Relaxed crystal structures

LiCdCrF6 (P-31c), relaxed in r2SCAN+U:
{"group": "P-31c", "cell": {"a": 5.082, "c": 9.559}, "sites": [["Li", "2c", "1/3", "2/3", 0.25], ["Cd", "2b", 0, 0, 0], ["Cr", "2d", "2/3", "1/3", 0.25], ["F", "12i", 0.0133, 0.3621, 0.6386]]}

CrF3 (Pm-3m), relaxed in r2SCAN+U:
{"group": "Pm-3m", "cell": {"a": 3.811}, "sites": [["Cr", "1a", 0, 0, 0], ["F", "3d", 0.5, 0, 0]]}

Li2CrF4 (Immm), relaxed in r2SCAN+U:
{"group": "Immm", "cell": {"a": 6.443, "b": 8.659, "c": 3.048}, "sites": [["Cr", "2a", 0, 0, 0], ["F", "4e", 0.2978, 0, 0], ["F", "4g", 0, 0.2241, 0], ["Li", "4h", 0, 0.3461, 0.5]]}

Li2CrF4 (C2/m), relaxed in r2SCAN+U:
{"group": "C2/m", "cell": {"a": 10.836, "b": 2.86, "c": 5.328, "beta": 109.91}, "sites": [["Cr", "2a", 0, 0, 0], ["F", "4i", 0.1484, 0, 0.3297], ["F", "4i", 0.1163, 0, 0.7964], ["Li", "4i", 0.6692, 0, 0.6207]]}

LiCr2F6 (Cccm), relaxed in r2SCAN+U:
{"group": "Cccm", "cell": {"a": 7.144, "b": 10.505, "c": 6.194}, "sites": [["Cr", "4a", 0, 0, 0.25], ["Cr", "4e", 0.25, 0.25, 0], ["Li", "4f", 0.25, 0.75, 0], ["F", "16m", 0.1961, 0.1271, 0.2293], ["F", "8l", -0.0018, 0.2912, 0]]}

Li2CrF4 (C2/m), relaxed in r2SCAN:
{"group": "C2/m", "cell": {"a": 10.836, "b": 2.843, "c": 5.319, "beta": 110.01}, "sites": [["Cr", "2a", 0, 0, 0], ["F", "4i", 0.1484, 0, 0.3292], ["F", "4i", 0.1156, 0, 0.7965], ["Li", "4i", 0.6689, 0, 0.6203]]}

Li4CrF6 (Cmmm), relaxed in r2SCAN+U:
{"group": "Cmmm", "cell": {"a": 5.442, "b": 14.231, "c": 2.819}, "sites": [["Cr", "2a", 0, 0, 0], ["F", "8p", 0.2569, 0.0939, 0], ["Li", "4e", 0.25, 0.25, 0], ["F", "4j", 0, 0.2608, 0.5], ["Li", "4j", 0, 0.3894, 0.5]]}

Li2CrF4 (P4/mcc), relaxed in r2SCAN+U:
{"group": "P4/mcc", "cell": {"a": 6.037, "c": 5.466}, "sites": [["Cr", "2b", 0, 0, 0], ["Li", "4f", 0, 0.5, 0.25], ["F", "8m", 0.3046, 0.0967, 0]]}
